Relaxed structures from a DFT study of anatase TiO2 with 1 Ba for Ti and 2 F for O in 16 formula units; lowest arrangement found, stress-free

They can include metastable forms, forms that only their symmetry keeps from distorting, and reference structures, such as a clean host or a free molecule. Many lattices were held, and may come from another functional. Learned potentials proposed many of the starting structures, and made any amorphous part.

A crystal, started in the anatase structure (BaTi15O30F2), relaxed in PBEsol with the lattice free:
{"group": "P-4m2", "cell": {"a": 7.547, "c": 10.154}, "sites": [["Ba", "1a", 0, 0, 0], ["F", "2g", 0, 0.5, 0.6998], ["O", "2e", 0, 0, 0.2489], ["O", "2f", 0.5, 0.5, 0.2047], ["O", "2g", 0, 0.5, 0.2063], ["O", "4j", 0, 0.2476, 0.5322], ["O", "4j", 0, 0.3072, 0.9063], ["O", "4k", 0.2532, 0.5, 0.4549], ["O", "4k", 0.2533, 0.5, 0.0545], ["O", "8l", 0.2522, 0.2537, 0.3035], ["Ti", "1b", 0.5, 0.5, 0], ["Ti", "2g", 0, 0.5, 0.0106], ["Ti", "4i", 0.2539, 0.2539, 0.5], ["Ti", "4j", 0, 0.2424, 0.7228], ["Ti", "4k", 0.2534, 0.5, 0.2544]]}

A crystal, started in the anatase structure (BaTi15O30F2), relaxed in r2SCAN+rVV10 with the lattice free:
{"group": "P-4m2", "cell": {"a": 7.552, "c": 10.151}, "sites": [["Ba", "1a", 0, 0, 0], ["F", "2g", 0, 0.5, 0.6985], ["O", "2e", 0, 0, 0.2503], ["O", "2f", 0.5, 0.5, 0.2051], ["O", "2g", 0, 0.5, 0.2068], ["O", "4j", 0, 0.2475, 0.5318], ["O", "4j", 0, 0.3079, 0.9059], ["O", "4k", 0.2531, 0.5, 0.4551], ["O", "4k", 0.2533, 0.5, 0.0543], ["O", "8l", 0.2529, 0.2535, 0.3033], ["Ti", "1b", 0.5, 0.5, 0], ["Ti", "2g", 0, 0.5, 0.0103], ["Ti", "4i", 0.254, 0.254, 0.5], ["Ti", "4j", 0, 0.2425, 0.7225], ["Ti", "4k", 0.2535, 0.5, 0.2545]]}

A crystal, started in the anatase structure (BaTi15O30F2), relaxed in LDA with the lattice free:
{"group": "P-4m2", "cell": {"a": 7.486, "c": 10.069}, "sites": [["Ba", "1a", 0, 0, 0], ["F", "2g", 0, 0.5, 0.6992], ["O", "2e", 0, 0, 0.2493], ["O", "2f", 0.5, 0.5, 0.2045], ["O", "2g", 0, 0.5, 0.207], ["O", "4j", 0, 0.2479, 0.5316], ["O", "4j", 0, 0.3072, 0.9062], ["O", "4k", 0.2531, 0.5, 0.0542], ["O", "4k", 0.2532, 0.5, 0.4548], ["O", "8l", 0.2528, 0.2536, 0.3033], ["Ti", "1b", 0.5, 0.5, 0], ["Ti", "2g", 0, 0.5, 0.0112], ["Ti", "4i", 0.2537, 0.2537, 0.5], ["Ti", "4j", 0, 0.2429, 0.7229], ["Ti", "4k", 0.2534, 0.5, 0.2546]]}
